Relaxed structures: Al3Nb on amorphous Al2O3

The learned potential PET-MAD made the oxide and the electrode by melting and quenching. DFT then relaxed the atoms toward forces of 0.1 eV/Å.

A periodic stack of oxide and electrode (Al112Nb18O87), relaxed in r2SCAN:
217
Lattice="10.5 0 0 0 10.5 0 0 0 27.0973" pbc="T T T"
Al 9.987 3.594 0.348
O 6.887 6.146 0.462
O 1.912 6.347 0.484
Al 0.254 6.635 0.715
O 1.279 3.47 1.036
O 4.052 4.777 1.028
O 4.306 1.861 1.086
O 9.125 2.143 1.057
O 6.514 3.496 1.051
O 6.675 0.437 1.31
O 9.924 5.176 1.327
Al 4.897 0.108 1.406
O 2.324 9.786 1.386
Al 9.943 0.594 1.521
Al 7.397 2.017 1.46
Al 7.273 9.263 1.621
Al 4.88 3.375 1.77
Al 2.848 5.822 1.839
O 5.484 8.851 1.796
O 0.215 7.902 1.997
Al 6.938 6.202 2.237
O 0.823 1.299 2.288
O 8.934 9.874 2.363
O 7.744 7.742 2.55
Al 1.758 8.572 2.506
O 3.07 7.438 2.664
Al 1.332 3.148 2.789
Al 2.37 0.593 2.87
O 7.801 4.837 2.969
O 4.135 0.197 3.07
Al 9.533 4.963 3.05
O 5.408 6.28 3.109
Al 4.732 7.917 3.09
O 7.468 2.118 3.195
O 2.164 4.939 3.233
Al 9.339 8.175 3.192
O 5.281 3.645 3.46
O 2.558 2.225 3.648
O 10.376 3.586 3.763
O 9.664 6.462 3.849
O 1.547 9.743 3.866
Al 7.055 3.655 4.097
Al 4.857 5.044 4.539
O 4.935 8.743 4.63
Al 4.886 0.035 4.696
Al 7.925 1.253 4.686
O 9.702 0.918 4.915
O 9.812 8.594 4.94
Al 2.384 5.473 5.026
O 6.499 0.436 5.073
O 3.887 6.45 5.226
Al 0.302 10.036 5.161
O 8.233 2.946 5.325
O 6.428 4.894 5.295
Al 2.849 2.464 5.372
Al 10.011 2.691 5.387
O 3.482 4.09 5.416
Al 10.032 6.856 5.517
O 3.583 0.853 5.69
O 1.1 6.256 5.786
O 1.19 2.669 6.045
Al 4.674 7.784 6.101
O 8.87 6.04 6.58
Al 7.106 5.625 6.729
O 1.085 10.199 6.752
O 6.101 7.129 6.949
O 3.957 9.017 7.106
Al 2.875 10.459 7.138
Al 1.021 3.039 7.913
Al 9.485 5.097 8.114
Al 0.118 0.157 8.336
Al 9.054 2.32 8.467
Al 6.762 4.122 8.795
Al 6.086 7.241 8.797
Al 6.516 1.396 8.94
Al 1.809 5.302 8.905
Al 3.118 1.826 9.142
Nb 4.619 9.869 9.07
Al 4.41 5.28 9.678
Al 0.023 6.982 9.821
Al 2.912 7.444 9.999
Al 2.015 9.952 9.979
Al 8.596 0.219 10.224
Al 8.166 8.021 10.348
Nb 0.451 1.664 10.602
Al 10.285 4.36 10.696
Nb 5.217 3.005 10.931
Nb 7.984 2.892 10.984
Al 6.727 5.532 11.084
Nb 5.431 8.34 11.147
Al 2.543 3.535 11.199
Al 3.841 0.469 11.414
Nb 10.422 9.164 11.518
Al 6.409 0.576 11.717
Nb 1.344 6.057 12.187
Nb 4.129 6.098 12.434
Al 2.661 8.532 12.429
Nb 9.14 6.319 12.459
Al 9.269 1.103 12.701
Al 0.658 3.136 13.031
Nb 8.038 9.174 12.997
Nb 1.541 0.503 13.073
Al 5.957 4.138 13.28
Al 4.235 1.933 13.403
Al 8.606 3.831 13.38
Al 6.56 6.959 13.375
Nb 4.901 9.514 13.618
Al 0.385 8.006 13.899
Al 2.776 4.361 14.014
Nb 6.995 1.741 14.275
Al 2.66 6.952 14.656
Nb 10.49 5.292 14.764
Nb 9.875 10.197 14.962
Al 8.681 7.398 15.107
Al 5.047 5.905 15.169
Al 9.714 2.471 15.341
Al 2.259 9.678 15.282
Nb 2.163 2.107 15.372
Al 7.074 9.753 15.518
Al 4.757 3.352 15.717
Nb 7.499 4.618 15.711
Al 4.651 0.704 15.762
Al 4.569 8.475 16.206
Nb 0.927 7.599 16.634
Al 1.66 4.74 16.78
Al 6.664 6.955 17.149
Al 6.515 2.155 17.322
Al 9.358 6.027 17.331
Al 8.771 0.844 17.415
Al 8.75 8.752 17.546
Al 3.748 6.263 17.561
Al 0.777 10.148 17.601
Al 0.772 2.285 17.85
Al 3.108 0.965 17.939
Al 8.863 3.531 17.891
Al 5.645 10.112 18.038
Al 6.072 4.622 18.341
Al 3.468 3.563 18.371
Al 3.096 8.819 18.559
Al 0.267 7.599 19.187
O 2.793 3.881 20.046
O 6.678 4.919 20.142
Al 8.467 4.363 20.342
O 3.562 8.584 20.33
Al 1.738 2.411 20.465
Al 5.303 9.297 20.483
O 1.15 6.715 20.578
O 9.536 8.056 20.566
O 6.278 7.693 20.707
O 6.962 10.148 20.72
Al 2.371 5.404 20.785
Al 7.85 8.606 20.781
O 8.279 2.665 20.946
O 0.341 3.436 20.994
O 0.664 0.973 21.14
Al 5.709 6.054 21.085
Al 7.247 1.274 21.391
O 3.964 5.941 21.423
Al 9.815 2.009 21.676
O 9.358 5.414 21.667
Al 10.268 6.943 21.734
O 2.793 1.826 22.074
O 5.781 1.802 22.079
Al 3.334 8.413 22.081
O 8.755 0.646 22.266
O 4.781 9.455 22.321
Al 1.638 0.56 22.515
O 1.802 5.032 22.482
Al 0.143 4.357 22.576
O 7.92 8.444 22.632
O 1.899 9.294 22.58
O 6.279 5.901 22.845
Al 4.318 2.164 22.877
O 10.158 2.798 23.247
O 4.48 3.926 23.311
Al 3.344 5.427 23.257
O 0.087 7.437 23.439
O 3.417 7.291 23.459
Al 8.439 9.951 23.462
Al 6.838 7.418 23.573
Al 6.126 4.393 23.845
Al 5.335 10.022 23.909
O 7.495 3.311 23.994
O 6.962 0.151 24.102
O 0.845 0.348 24.1
Al 0.879 9.002 24.075
O 9.983 5.013 24.239
O 4.359 1.001 24.327
O 5.787 8.401 24.635
Al 9.305 3.392 24.722
Al 9.552 6.602 24.745
O 9.517 9.279 24.687
Al 7.278 1.723 24.829
O 2.993 5.536 25.05
O 7.773 6.837 24.958
O 8.962 1.556 25.181
Al 3.286 7.302 25.252
O 2.126 8.706 25.497
Al 0.117 1.048 25.591
O 5.791 4.76 25.565
O 0.345 2.934 25.92
O 6.212 1.991 26.103
O 3.534 3.168 26.058
Al 4.531 1.615 26.165
O 8.644 4.098 26.342
Al 4.129 4.966 26.287
Al 6.387 7.45 26.278
O 1.837 1.021 26.396
O 4.604 6.962 26.392
O 10.001 7.316 26.364
Al 9.193 8.942 26.381
Al 1.968 2.755 26.679
Al 2.575 9.974 26.747
O 4.297 10.355 26.75
Al 7.028 4.528 26.812
O 7.559 8.726 26.993
O 10.111 10.332 26.993

A periodic stack of oxide and electrode (Al112Nb18O87), relaxed in r2SCAN:
217
Lattice="10.5 0 0 0 10.5 0 0 0 28.0318" pbc="T T T"
O 6.213 3.724 0.263
O 8.99 4.693 0.316
Al 2.845 5.993 0.311
Al 0.301 0.618 0.396
Al 5.784 2.013 0.489
O 6.401 6.207 0.489
O 4.002 1.561 0.647
O 2.796 4.28 0.567
Al 3.521 10.316 0.793
O 1.698 9.979 0.86
Al 2.676 2.688 1.032
O 0.997 6.247 1.04
Al 1.109 8.08 1.116
Al 7.415 4.919 1.237
Al 5.579 7.704 1.233
O 9.727 8.392 1.302
Al 10.102 5.383 1.522
O 4.898 9.512 1.589
O 3.994 6.762 1.66
O 10.104 1.245 1.89
O 6.218 1.525 2.124
O 8.66 6.194 2.285
O 7.966 9.845 2.569
O 2.232 2.414 2.737
O 0.112 4.21 2.727
O 6.509 7.753 2.723
Al 8.365 8.064 2.707
Al 6.212 10.279 2.665
O 7.322 4.205 2.842
O 1.817 7.964 2.811
Al 0.453 2.479 2.883
Al 3.138 6.697 3.269
Al 9.167 0.503 3.356
Al 6.561 2.747 3.503
O 2.611 5.084 3.752
O 4.85 3.046 4.043
Al 8.029 5.598 3.969
O 7.777 1.483 4.082
Al 3.024 3.302 4.236
Al 0.778 8.289 4.169
O 10.088 9.608 4.199
O 5.592 9.726 4.2
O 10.27 1.691 4.256
Al 0.65 4.953 4.37
O 8.463 7.446 4.393
Al 5.825 7.773 4.445
O 6.334 5.998 4.707
O 3.977 7.526 4.696
O 0.749 6.655 4.89
O 9.35 4.866 4.962
O 1.364 3.51 5.126
O 6.906 3.41 5.478
O 1.513 8.863 5.652
Al 7.862 1.812 5.84
O 3.445 2.089 5.782
Al 0.369 2.244 5.803
Al 5.136 2.68 5.857
Al 5.633 10.039 5.933
O 6.549 8.474 6.079
Al 10.386 9.899 6.059
O 6.146 1.184 6.244
Al 6.404 5.027 6.219
Al 8.16 7.68 6.151
Al 3.112 8.288 6.159
O 1.123 0.733 6.339
O 8.934 0.42 6.519
O 3.931 9.83 6.479
O 9.348 2.79 6.588
Al 0.696 7.059 6.698
O 9.777 8.248 6.717
O 4.882 4.268 6.77
Al 9.102 4.675 6.848
O 7.823 6.042 6.776
Al 2.849 0.827 6.896
O 0.164 5.472 7.33
O 2.339 7.287 7.436
Al 9.282 1.438 8.131
Al 3.962 4.081 8.386
Al 1.185 4.65 8.689
Al 7.631 3.801 8.991
Al 1.215 2.068 9.084
Al 3.581 1.236 9.374
Al 2.728 6.718 9.408
Al 0.028 10.349 9.983
Al 5.76 10.268 10.02
Al 5.059 7.749 10.159
Nb 5.706 2.508 10.287
Al 9.828 3.366 10.365
Al 8.759 6.242 10.447
Nb 8.092 1.183 10.474
Al 5.33 5.173 10.464
Al 8.014 8.811 10.547
Al 2.801 9.428 10.478
Al 3.017 3.453 10.985
Al 0.472 7.879 10.964
Nb 0.895 5.234 11.411
Nb 7.581 4.242 11.752
Nb 0.977 1.756 11.907
Nb 3.765 1.087 12.298
Al 4.819 9.036 12.407
Al 9.51 10.221 12.448
Al 3.301 5.732 12.491
Al 6.457 0.892 12.624
Al 5.192 3.496 12.726
Nb 6.019 6.519 12.784
Al 8.826 2.2 12.909
Al 1.661 9.676 13.082
Al 8.736 6.148 13.242
Al 0.881 7.057 13.563
Al 7.609 8.611 13.605
Al 10.42 4.176 13.752
Nb 2.657 3.176 13.907
Al 3.914 7.472 14.42
Nb 7.485 3.969 14.625
Nb 0.31 1.28 14.669
Al 4.596 4.973 14.738
Al 9.927 9.197 14.842
Al 2.986 0.515 14.965
Al 7.771 0.879 14.989
Al 5.252 2.046 15.047
Nb 5.464 9.646 14.972
Nb 1.864 5.472 15.604
Nb 6.542 6.564 15.714
Nb 9.535 6.464 15.795
Nb 1.846 8.58 15.752
Al 9.93 3.537 16.267
Al 7.818 8.999 16.299
Al 2.082 2.738 16.52
Al 3.855 6.787 16.985
Nb 9.499 0.711 17.133
Nb 4.695 3.872 17.118
Al 7.616 4.558 17.243
Al 3.852 9.703 17.152
Nb 6.261 0.69 17.431
Al 10.263 8.579 17.528
Al 1.548 0.234 17.638
Al 5.896 8.337 17.948
Al 0.125 5.443 18.139
Al 8.233 6.986 18.268
Al 2.503 4.632 18.361
Al 3.616 1.769 18.511
Al 8.153 2.333 18.732
Al 5.759 5.775 18.702
Al 0.421 2.672 18.862
Al 8.18 9.681 18.922
Al 5.768 3.032 19.606
Al 4.59 10.186 19.66
Al 8.446 4.738 19.773
O 0.688 2.457 20.645
O 3.741 8.951 20.834
O 6.569 7.245 21.216
Al 10.386 1.081 21.395
O 5.663 3.392 21.421
O 1.811 5.054 21.417
Al 6.148 5.275 21.434
O 0.704 9.962 21.428
Al 4.961 7.785 21.642
Al 2.246 9.232 21.8
O 8.931 0.26 21.919
O 4.495 6.001 21.895
Al 0.625 6.3 21.871
O 9.706 7.416 21.884
Al 0.76 3.541 22.148
Al 7.932 7.134 22.287
Al 9.643 9.205 22.412
Al 3.299 4.751 22.524
O 1.852 7.582 22.454
O 6.685 0.887 22.755
O 10.061 2.233 22.837
O 2.325 3.184 22.899
O 5.287 8.97 22.919
Al 5.729 2.385 23.033
O 7.234 5.637 22.988
O 0.051 5.032 23.088
O 8.041 8.627 23.216
Al 8.356 1.548 23.256
O 2.59 10.082 23.34
O 4.578 3.762 23.69
Al 6.869 9.867 23.712
O 7.322 3.008 23.8
O 4.436 1.225 23.937
O 10.454 9.483 23.992
O 3.028 5.633 24.148
Al 2.344 7.206 24.119
Al 4.288 9.868 24.062
Al 3.204 2.431 24.216
Al 7.319 4.636 24.429
Al 1.302 0.016 24.49
O 8.185 0.469 24.766
Al 10.482 5.354 24.787
O 0.752 6.962 24.947
O 1.672 1.617 25.037
O 3.396 8.332 24.967
Al 4.167 4.781 25.246
O 5.791 9.726 25.177
O 8.796 5.078 25.348
Al 10.412 8.466 25.456
O 5.997 4.881 25.631
O 3.242 3.34 25.807
O 1.273 9.555 26.039
O 0.536 4.244 26.108
Al 1.633 2.858 26.34
Al 8.223 1.001 26.439
O 9.208 7.979 26.523
Al 2.774 8.764 26.54
O 8.942 2.49 26.653
Al 9.336 4.092 26.739
O 4.035 5.751 26.898
Al 5.824 9.839 26.899
O 4.045 9.784 27.199
O 6.549 0.946 27.283
Al 5.624 5.15 27.346
O 9.323 0.004 27.544
O 2.313 7.679 27.785
O 1.349 2.033 27.918
Al 8.671 8.841 27.894
O 6.822 8.771 27.959

A periodic stack of oxide and electrode (Al112Nb18O87), relaxed in r2SCAN:
217
Lattice="10.5 0 0 0 10.5 0 0 0 27.6902" pbc="T T T"
O 4.22 5.311 0.129
O 4.956 2.342 0.164
O 10.359 7.295 0.168
O 6.169 10.248 0.327
O 7.071 4.069 0.36
Al 6.006 8.54 0.44
O 0.604 1.546 0.617
Al 5.375 4.042 0.64
Al 0.926 3.308 0.658
O 7.679 7.978 0.878
Al 2.665 5.262 0.993
Al 5.967 1.201 1.161
O 0.553 9.505 1.218
O 4.609 8.144 1.375
Al 8.193 3.429 1.483
O 9.956 3.868 1.545
O 2.466 3.567 1.642
O 7.675 1.701 1.757
O 1.803 6.475 1.944
Al 0.469 7.79 1.891
Al 1.035 0.489 2.029
O 5.109 3.976 2.458
O 9.47 6.832 2.545
O 4.97 1.343 2.636
Al 7.871 7.617 2.679
O 2.543 0.917 2.787
Al 3.58 2.694 2.762
O 6.34 6.656 2.844
Al 9.724 5.1 2.921
Al 8.39 0.609 2.983
O 8.027 4.441 2.953
Al 4.777 7.537 2.961
O 10.176 0.713 3.157
O 7.832 9.405 3.193
Al 6.351 4.939 3.375
Al 3.996 0.146 3.486
O 3.785 6.29 3.719
O 1.05 8.08 3.694
Al 1.958 6.47 3.761
O 0.624 5.188 4.003
O 4.583 9.035 3.967
O 2.983 3.126 4.424
O 8.218 1.208 4.63
O 7.874 7.386 4.793
Al 10.175 0.715 4.972
Al 7.895 9.101 5.001
O 4.047 0.772 5.126
O 6.509 4.958 5.108
Al 0.438 8.609 5.324
O 9.476 9.641 5.433
O 1.287 10.256 5.484
O 0.119 2.315 5.552
Al 3.919 6.045 5.597
O 2.179 6.322 5.566
Al 4.177 2.575 5.728
O 9.227 4.8 5.703
Al 1.693 3.106 5.753
Al 0.435 5.696 5.806
Al 7.856 5.938 5.799
Al 4.998 8.993 5.779
O 6.581 9.937 5.888
Al 7.149 1.223 6.038
O 5.921 2.476 5.992
O 5.025 7.295 6.036
O 10.337 7.255 6.21
Al 2.732 0.329 6.291
O 4.272 4.422 6.273
O 2.729 2.055 6.749
Al 9.508 3.279 6.659
Al 6.002 4.237 6.767
O 0.974 4.319 6.848
O 3.723 9.511 6.923
O 8.379 1.907 7.174
O 7.288 5.447 7.426
Al 3.322 8.918 8.574
Al 0.271 4.229 8.696
Al 8.202 5.049 8.969
Al 8.515 1.934 9.098
Al 0.873 9.653 9.053
Al 5.971 2.996 9.202
Al 1.986 6.85 9.359
Al 0.965 1.731 9.508
Al 9.514 7.893 9.457
Al 3.552 2.229 9.71
Al 5.454 0.272 9.757
Al 7.778 9.738 10.004
Al 4.822 5.141 10.306
Al 2.139 4.23 10.562
Al 4.621 7.918 10.619
Al 7.299 6.873 11.041
Nb 3.022 10.343 10.972
Nb 10.408 5.856 11.089
Nb 10.016 0.283 11.262
Al 9.906 3.167 11.307
Nb 7.207 4.088 11.358
Al 1.125 8.407 11.456
Al 7.602 1.412 11.972
Al 5.012 1.773 11.996
Al 2.866 6.276 12.089
Nb 1.966 1.942 12.224
Al 9.229 8.171 12.27
Nb 6.142 9.613 12.323
Al 5.638 5.804 12.882
Nb 1.222 4.445 13.148
Al 3.182 8.676 13.167
Nb 8.551 5.405 13.382
Al 3.845 3.613 13.681
Al 1.006 10.216 13.71
Nb 9.302 2.399 13.858
Al 6.668 3.367 13.895
Al 8.753 10.18 13.851
Nb 0.806 7.016 13.974
Nb 7.332 7.731 14.104
Nb 3.744 0.73 14.238
Al 6.721 0.967 14.8
Al 1.252 2.156 14.824
Nb 3.644 6.309 14.754
Al 5.084 8.842 14.803
Al 10.334 4.608 15.418
Al 6.185 5.471 15.498
Al 2.504 4.176 15.929
Al 10.236 8.737 15.867
Nb 2.562 9.032 15.933
Al 8.556 6.538 16.139
Nb 4.961 2.802 16.169
Al 7.683 9.319 16.295
Nb 9.615 0.912 16.352
Nb 8.042 3.531 16.381
Al 1.476 6.621 16.747
Al 2.517 1.13 16.832
Al 4.844 10.415 16.801
Nb 5.677 7.73 17.137
Al 7.027 1.17 17.472
Al 0.61 2.987 17.459
Al 4.15 5.484 17.514
Al 1.135 9.725 18.133
Al 9.678 5.318 18.217
Al 6.871 5.522 18.187
Al 3.381 2.972 18.415
Al 3.409 7.933 18.514
Al 6.016 3.2 18.645
Al 9.008 10.109 18.625
Al 8.859 2.491 18.746
Al 8.227 7.681 18.675
Al 1.718 4.888 18.924
Al 6.194 9.586 19.051
O 3.315 7.868 20.418
O 8.835 2.81 20.533
Al 7.358 3.835 20.702
Al 0.933 9.398 20.72
O 5.425 10.137 20.687
O 1.822 5.059 20.805
O 0.57 7.624 21.096
Al 2.113 6.768 21.158
Al 4.026 9.219 21.419
O 2.538 10.221 21.411
O 0.848 2.351 21.489
Al 9.216 6.715 21.499
O 7.762 5.354 21.605
O 10.295 10.473 21.571
Al 6.293 0.877 21.709
Al 9.615 1.712 21.731
O 7.983 0.627 21.91
O 3.267 2.69 21.942
O 6.26 2.749 21.855
Al 1.776 3.761 22.002
O 8.349 8.129 21.975
Al 2.096 1.243 22.16
Al 4.751 3.471 22.437
Al 8.894 9.68 22.408
O 5.002 5.221 22.498
O 2.506 6.593 22.885
Al 6.741 5.523 23.04
O 4.44 8.532 22.999
O 9.979 6.144 23.063
O 5.444 0.548 23.231
O 9.57 2.423 23.373
Al 4.236 6.696 23.524
O 0.981 8.811 23.531
Al 0.927 7.125 23.639
O 1.498 1.077 23.809
O 1.765 3.809 23.829
O 6.073 6.818 24.01
O 9.229 10.025 24.11
O 4.733 3.187 24.224
O 7.769 4.68 24.232
Al 4.938 9.637 24.463
Al 0.535 10.183 24.498
Al 5.635 1.706 24.57
Al 0.535 2.524 24.587
Al 8.477 3.08 24.584
Al 9.429 5.607 24.763
Al 3.204 3.949 24.963
O 7.375 1.714 25.085
O 3.784 5.692 25.086
O 6.714 9.352 25.05
O 0.539 6.402 25.227
Al 6.843 7.592 25.342
O 9.865 3.902 25.372
Al 8.12 10.482 25.386
O 4.63 0.678 25.526
O 3.942 8.551 25.536
O 10.37 1.23 25.713
O 8.47 7.046 25.765
O 1.094 9.54 26.103
O 2.741 2.793 26.194
Al 4.153 6.737 26.534
Al 2.697 9.111 26.698
Al 3.706 1.447 26.836
O 5.828 7.34 26.764
O 8.976 9.799 26.849
Al 1.018 6.468 26.867
O 2.547 7.318 27.15
Al 0.139 0.142 27.159
Al 8.896 8.029 27.272
O 1.36 4.856 27.506
O 3 0.07 27.597

A periodic stack of oxide and electrode (Al112Nb18O87), relaxed in r2SCAN:
217
Lattice="10.5 0 0 0 10.5 0 0 0 28.7729" pbc="T T T"
O 4.495 3.018 0.094
O 7.832 9.865 0.128
Al 3.604 1.492 0.175
O 5.583 7.779 0.446
O 4.922 0.176 0.511
Al 9.208 5.498 0.466
Al 1.988 5.806 0.545
Al 6.062 3.493 0.737
O 8.657 3.776 0.659
Al 4.294 9.024 0.719
Al 9.684 9.828 0.816
Al 6.609 0.292 0.977
O 9.767 1.065 0.959
O 6.976 2.007 1.038
O 8.059 6.586 1.012
O 1.06 9.783 1.035
O 0.32 5.344 1.114
O 2.295 7.392 1.343
Al 1.139 1.088 1.502
Al 8.837 2.335 1.73
O 5.72 5.019 1.693
Al 6.529 6.755 1.722
O 2.966 1.565 1.987
O 2.508 4.798 2.12
O 0.339 2.7 2.439
O 9.342 9.112 2.383
O 3.894 9.159 2.448
Al 0.804 4.424 2.595
O 6.634 10.083 2.628
Al 4.176 5.029 2.68
Al 2.956 7.724 2.945
O 0.881 0.34 3.281
O 8.213 2.132 3.32
O 4.276 6.628 3.309
O 6.979 7.537 3.327
Al 3.596 2.147 3.516
Al 7.952 9.138 3.531
Al 0.251 9.214 3.516
Al 5.069 9.829 3.597
O 4.469 3.712 3.815
O 4.99 1.085 3.899
Al 0.594 1.871 4.046
O 1.526 8.014 3.981
Al 6.833 1.473 4.145
O 10.496 4.692 4.09
O 2.16 2.631 4.55
O 9.42 8.944 4.743
O 7.554 0.029 4.926
Al 6.032 7.283 4.862
O 5.138 8.756 4.915
O 6.508 2.724 5.363
O 10.304 1.26 5.472
Al 5.239 3.992 5.463
O 2.229 5.713 5.601
O 5.808 5.657 5.575
Al 10.048 4.979 5.731
Al 1.467 7.271 5.71
Al 2.248 4.002 5.822
Al 8.911 0.239 6.024
O 10.269 6.69 6.118
O 7.481 7.358 6.119
Al 9.108 8.004 6.233
O 8.43 4.612 6.393
O 3.84 3.603 6.517
O 0.6 3.704 6.591
Al 7.539 3.111 6.741
O 1.531 8.675 6.698
Al 10.416 2.134 7.021
Al 7.055 5.771 7.019
O 8.63 1.804 7.119
O 9.435 9.482 7.217
O 6.194 3.992 7.494
Al 0.699 9.578 7.908
O 0.781 0.966 7.995
Al 4.592 3.373 8.182
Al 1.217 1.553 9.655
Al 7.618 6.15 9.701
Al 2.09 4.627 9.925
Al 10.086 5.543 10.395
Al 3.014 7.209 10.418
Nb 3.763 2.5 10.478
Al 4.808 5.126 10.515
Al 1.144 9.02 10.485
Al 8.92 1.545 10.634
Al 5.65 7.776 10.604
Al 4.36 10.116 10.642
Al 6.324 1.671 10.749
Al 7.61 9.728 11.202
Al 8.092 3.912 11.472
Al 9.431 7.748 11.547
Nb 0.398 3.248 11.733
Al 2.132 0.782 11.864
Al 1.465 6.281 12.422
Nb 10.135 10.386 12.36
Al 2.878 3.973 12.505
Nb 5.473 3.539 12.637
Nb 6.895 6.182 12.668
Al 4.54 1.046 12.927
Al 4.222 6.35 12.878
Nb 2.978 8.845 13.037
Al 5.779 9.103 13.095
Nb 9.464 5.511 13.375
Nb 7.517 0.946 13.485
Al 0.531 8.309 13.867
Nb 8.28 8.459 13.901
Al 9.913 2.207 13.982
Al 1.709 0.367 14.42
Al 7.57 3.796 14.362
Nb 1.071 4.28 14.403
Al 3.2 2.668 14.956
Al 2.624 6.684 14.996
Al 4.336 10.118 15.143
Al 5.112 4.829 15.216
Nb 5.219 7.574 15.236
Al 9.762 10.368 15.209
Nb 5.747 2.064 15.259
Al 7.68 6.28 15.497
Al 0.14 6.591 15.699
Nb 7.061 9.569 16.061
Al 9.506 4.24 16.23
Al 8.266 1.751 16.313
Nb 0.814 2.106 16.332
Nb 1.847 8.944 16.422
Al 1.738 4.576 17.053
Al 9.537 8.5 17.055
Al 3.144 0.819 17.174
Nb 6.97 4.107 17.337
Nb 4.21 3.391 17.54
Nb 3.874 6.22 17.554
Al 4.642 9.022 17.557
Al 6.027 1.022 17.749
Al 6.457 7.067 17.825
Al 0.058 0.404 18.27
Al 0.997 6.72 18.363
Al 9.28 2.931 18.73
Al 8.721 5.906 18.808
Al 1.698 2.481 18.867
Al 7.8 8.954 18.951
Al 2.829 8.397 19.311
Al 5.515 5.093 19.532
Al 4.263 1.525 19.718
Al 6.628 2.714 19.702
Al 2.935 4.644 19.702
Al 0.222 8.816 19.685
Al 8.401 0.659 20.116
Al 2.082 0.298 20.405
O 8.763 5.74 20.61
Al 9.844 4.264 21.126
O 2.812 4.259 21.537
O 0.112 8.398 21.512
Al 9.587 6.936 21.579
O 8.88 0.537 21.95
O 0.33 5.609 21.872
O 0.308 2.868 21.954
Al 4.817 5.081 22.113
O 1.965 0.87 22.193
Al 2.082 2.732 22.438
O 6.398 5.941 22.402
O 8.484 3.711 22.476
Al 9.357 2.132 22.601
Al 1.95 5.489 22.712
O 8.392 7.88 22.686
O 3.659 6.215 23.024
Al 1.091 8.55 22.981
Al 8.808 9.609 23.04
O 2.781 9.021 23.08
Al 3.209 0.289 23.336
Al 7.216 4.621 23.287
O 5.656 3.812 23.508
Al 6.93 7.206 23.459
O 3.571 2.038 23.635
O 1.266 6.938 23.714
O 1.844 3.994 23.755
O 10.391 9.473 23.932
Al 3.795 7.773 23.976
O 5.583 8.212 23.974
O 7.551 10.066 24.213
O 9.378 1.877 24.345
Al 5.01 2.562 24.619
O 7.613 5.92 24.589
O 4.159 10.278 24.741
Al 5.886 9.857 24.918
O 6.29 1.42 25.215
O 10.001 4.882 25.215
Al 0.684 6.208 25.218
Al 8.08 1.067 25.379
Al 2.448 3.794 25.381
Al 10.037 3.13 25.483
O 10.034 7.48 25.74
O 3.214 7.942 25.672
Al 10.407 9.304 25.731
O 2.16 5.465 25.796
O 4.128 3.519 25.921
O 1.202 2.624 26.011
Al 8.662 6.285 26.022
O 1.355 10.121 26.286
O 8.93 10.187 26.3
O 8.671 2.568 26.54
Al 3.615 9.636 26.475
O 5.495 9.184 26.597
O 4.898 6.215 26.88
Al 3.046 6.556 26.906
O 7.589 7.56 26.884
Al 1.767 1.195 26.989
O 3.498 0.864 27.123
Al 5.867 7.592 27.37
Al 4.632 4.375 27.488
O 8.925 5.283 27.471
Al 8.428 8.98 27.529
Al 8.118 3.723 27.709
O 6.425 4.092 27.84
O 1.505 6.912 27.828
O 3.177 8.897 28.135
O 3.192 5.163 28.205
O 10.045 8.714 28.201
O 1.745 1.672 28.663
Al 1.469 8.442 28.732
